Relaxed surfaces of ReTa2W (Cmmm)

Miller indices refer to the conventional cell with roughly a = 3.2 Å, b = 4.5 Å, c = 9.1 Å. A slab's termination, or an adsorbate's site, needn't be the most stable one. Unless it was free, the lattice is the bulk crystal's, which may come from another functional.

A (010) slab (7 Re, 14 Ta and 7 W atoms), relaxed in r2SCAN:
28
Lattice="3.2051 0 0 0 8.9608 0 0 0 28.6542" pbc="T T F"
Ta 1.603 2.192 7.387
Ta 1.603 6.769 7.387
Re 0 0 7.625
W 0 4.48 7.592
Re 1.603 0 9.72
Ta 0 2.208 9.729
W 1.603 4.48 9.741
Ta 0 6.753 9.729
Re 0 0 12.048
Ta 1.603 2.195 12.031
W 0 4.48 12.036
Ta 1.603 6.766 12.031
Re 1.603 0 14.327
Ta 0 2.209 14.327
W 1.603 4.48 14.327
Ta 0 6.751 14.327
Re 0 0 16.606
Ta 1.603 2.195 16.623
W 0 4.48 16.618
Ta 1.603 6.766 16.623
Re 1.603 0 18.934
Ta 0 2.208 18.925
W 1.603 4.48 18.913
Ta 0 6.753 18.925
Re 0 0 21.029
W 0 4.48 21.062
Ta 1.603 2.192 21.267
Ta 1.603 6.769 21.267

A (001) slab (2 Re, 4 Ta and 2 W atoms), relaxed in r2SCAN with the first 4 atoms held:
8
Lattice="2.797 0 0 -0.9606 2.6269 0 0 0 30.6189" pbc="T T F"
W 0 0 11.93
Ta 0.918 1.313 14.208
Re 0 0 16.411
Ta 0.918 1.313 18.613
Re 0 0 7.548
Ta 0.918 1.313 9.632
W 0 0 20.894
Ta 0.918 1.313 23.115

A (112) slab (7 Re, 14 Ta and 7 W atoms), relaxed in r2SCAN:
28
Lattice="2.797 0 0 -0.8758 10.3874 0 0 0 28.5346" pbc="T T F"
Ta 1.014 5.227 7.446
Ta 0.098 0.119 7.485
W 0.023 7.835 7.547
Re 1.947 2.647 7.63
Re 0.985 1.317 9.725
Ta 0.037 3.911 9.725
W 1.913 6.525 9.714
Ta 0.996 9.16 9.742
Ta 1.885 2.561 11.985
W 0.957 5.196 12.006
Ta 0.044 7.824 12.018
Re 1.919 10.383 12.003
Ta 0.921 1.233 14.251
W 0 3.865 14.267
Ta 1.876 6.498 14.284
Re 0.961 9.059 14.267
W 1.84 2.534 16.528
Ta 0.912 5.169 16.55
Re 0.002 7.735 16.532
Ta 1.877 10.293 16.516
W 0.884 1.205 18.82
Ta -0.037 3.819 18.809
Re 1.812 6.413 18.81
Ta 0.925 8.957 18.793
Re 0.85 5.083 20.904
Ta -0.098 7.611 21.049
W 1.898 10.283 20.987
Ta 1.783 2.504 21.088

A (111) slab (12 Re, 24 Ta and 12 W atoms), relaxed in r2SCAN:
48
Lattice="2.797 0 0 -0.8758 18.6758 0 0 0 30.0247" pbc="T T F"
Re 1.81 18.49 7.706
Ta -0.03 16.094 8.109
Ta 1.86 6.915 8.256
W -0.099 4.354 8.798
W 0.875 13.589 8.793
Ta 0.926 1.793 9.213
Ta 1.861 11.036 9.292
Re 0.001 8.602 10.033
Re 0.967 17.918 9.958
Ta 1.848 15.438 10.613
Ta 0.914 6.121 10.656
W 1.836 3.561 11.205
W -0.014 12.869 11.204
Ta -0.042 1.006 11.805
Ta 0.923 10.353 11.848
Re 1.852 7.862 12.531
Re -0.019 17.192 12.508
Ta 0.913 14.702 13.125
Ta -0.029 5.373 13.16
W 0.871 2.818 13.746
W 1.832 12.152 13.748
Ta 1.787 0.28 14.353
Ta -0.036 9.605 14.384
Re 0.874 7.118 15.036
Re 1.839 16.462 14.989
Ta -0.049 13.974 15.641
Ta 1.801 4.624 15.672
W -0.08 2.086 16.279
W 0.88 11.427 16.276
Ta 1.799 8.878 16.899
Ta -0.056 18.207 16.864
Re -0.066 6.387 17.517
Re 0.86 15.717 17.493
Ta 0.833 3.898 18.22
Ta 1.789 13.227 18.177
W 1.752 1.343 18.82
W -0.071 10.711 18.821
Ta 0.864 8.142 19.412
Ta 1.799 17.459 19.368
Re -0.086 14.978 19.992
Re 1.745 5.662 20.067
Ta 0.852 12.543 20.732
Ta -0.135 3.111 20.812
W 0.89 0.551 21.227
W 1.837 9.991 21.232
Ta 0.853 16.665 21.769
Ta -0.055 7.486 21.916
Re 0.903 5.09 22.318

A (113) slab (14 Re, 28 Ta and 14 W atoms), relaxed in r2SCAN:
56
Lattice="2.797 0 0 0.1695 23.8663 0 0 0 28.7079" pbc="T T F"
Re 0.046 0.017 7.731
Ta 1.948 2.555 7.975
Ta 2.014 14.651 8.025
W 0.923 5.087 8.533
W 1.064 17.083 8.512
Ta 0.223 19.69 8.938
Ta 0.103 7.676 8.966
Re 2.063 22.149 9.407
Re 1.945 10.11 9.562
Ta 0.94 12.661 9.778
Ta 0.91 0.825 9.94
W 2.804 3.385 10.427
W 2.867 15.296 10.399
Ta 1.88 5.958 10.945
Ta 1.964 17.902 10.901
Re 0.992 8.454 11.397
Re 1.053 20.398 11.356
Ta 2.829 10.996 11.862
Ta 2.932 22.908 11.862
W 1.896 13.553 12.345
W 1.84 1.641 12.424
Ta 0.927 4.221 12.927
Ta 0.998 16.132 12.88
Re 2.882 18.654 13.348
Re 2.797 6.733 13.4
Ta 1.974 21.177 13.825
Ta 1.891 9.255 13.854
W 0.961 11.828 14.354
W 1.045 23.761 14.354
Ta 2.744 2.479 14.883
Ta 2.828 14.401 14.854
Re 1.922 16.923 15.308
Re 1.836 5.002 15.36
Ta 0.923 7.524 15.828
Ta 0.994 19.435 15.781
W 2.878 22.015 16.284
W 2.822 10.103 16.363
Ta 1.786 0.747 16.846
Ta 1.889 12.66 16.846
Re 0.929 15.202 17.311
Re 0.869 3.258 17.352
Ta 2.754 5.754 17.807
Ta 2.838 17.698 17.762
W 1.852 8.359 18.309
W 1.914 20.271 18.281
Ta 1.011 22.831 18.768
Ta 0.981 10.995 18.929
Re 2.773 13.546 19.146
Re 2.655 1.507 19.301
Ta 1.819 15.98 19.742
Ta 1.698 3.966 19.77
W 0.857 6.573 20.196
W 0.998 18.569 20.175
Ta 2.704 9.005 20.683
Ta 2.77 21.101 20.733
Re 1.875 23.638 20.977
